Relaxed point defects in WAs2O7 (P21/c)

Each is one defect in a periodic cell, named by the atoms that it adds and removes. Nearby atoms may have rearranged, and its site needn't be the most stable one. Unless it was free, the lattice is the bulk crystal's, which may come from another functional.

One O vacancy (As16O55W8), relaxed in r2SCAN+U:
79
Lattice="-6.3324 0 -9.6604 13.8616 -9.0745 9.6597 -13.8616 -9.0745 -9.6597" pbc="T T T"
O -17.72 -9.966 -16.796
O -15.769 -7.506 -15.726
As -14.582 -6.654 -14.622
O -14.313 -8.167 -13.73
O -13.936 -10.806 -13.587
O -13.023 -5.557 -12.843
W -14.831 -9.551 -12.595
O -10.346 -12.903 -11.809
As -10.274 -11.211 -11.805
O -10.617 -6.422 -11.775
O -10.309 -3.914 -11.818
O -13.824 -9.29 -11.26
O -8.095 -15.141 -10.834
O -8.112 -5.965 -10.739
O -10.859 -10.535 -10.371
As -7.398 -16.069 -9.33
As -7.435 -7.004 -9.295
O -7.913 -12.017 -9.112
O -9.144 -7.61 -8.828
O -7.054 -3.025 -8.808
O -7.379 -14.637 -8.36
O -7.427 -5.637 -8.246
W -8.198 -13.031 -7.762
W -8.185 -3.911 -7.832
O -4.068 -7.321 -7.682
O -4.07 -16.532 -7.629
As -10.022 -6.888 -7.558
O -3.914 -9.899 -7.519
As -3.707 -11.648 -7.298
O -6.587 -8.007 -7.071
As -3.655 -2.565 -7.068
O -9.546 -11.88 -6.826
O -7.04 -12.682 -6.534
W -5.067 -8.664 -6.514
O -1.91 -7.392 -6.061
O -4.564 -3.344 -5.876
O -5.842 -10.288 -5.805
O -1.869 -10.155 -5.018
O -4.618 -7.939 -5.031
As -0.783 -6.49 -4.917
As -6.003 -11.474 -4.575
O -0.43 -7.93 -4.032
O -2.086 -15.071 -3.889
O -2.161 -5.88 -3.823
W -1.299 -9.578 -3.519
O -4.866 -10.535 -3.413
O 0.21 -10.349 -3.148
O 0.778 -5.311 -3.102
As -2.686 -15.756 -2.451
O -2.327 -10.825 -2.357
O -2.423 -8.305 -2.386
As -2.647 -6.637 -2.376
As 3.657 -11.317 -2.297
O -2.22 -1.827 -2.306
O 3.223 -6.357 -2.239
W 1.816 -14.172 -1.848
W 1.842 -4.985 -1.796
O 1.071 -12.435 -1.581
O 1.119 -3.245 -1.335
O 2.882 -10.51 -1.032
O 1.177 -14.959 -0.461
As 1.184 -11.114 -0.422
O 1.274 -5.837 -0.419
As 1.319 -2.058 -0.056
O 4.752 -7.567 0.829
O 1.762 -12.161 0.877
O 2.19 -3.212 1.088
O 4.251 -11.774 1.62
O 3.935 -14.291 2.049
O 3.997 -5.172 2.031
As 3.856 -6.853 2.088
O 7.219 -7.892 2.631
W 8.674 -8.595 3.263
O 6.186 -12.787 3.457
O 7.796 -10.19 3.901
O 9.059 -7.817 4.725
As 8.033 -11.584 4.909
O 9.446 -10.757 5.854
O 11.326 -8.373 7.153
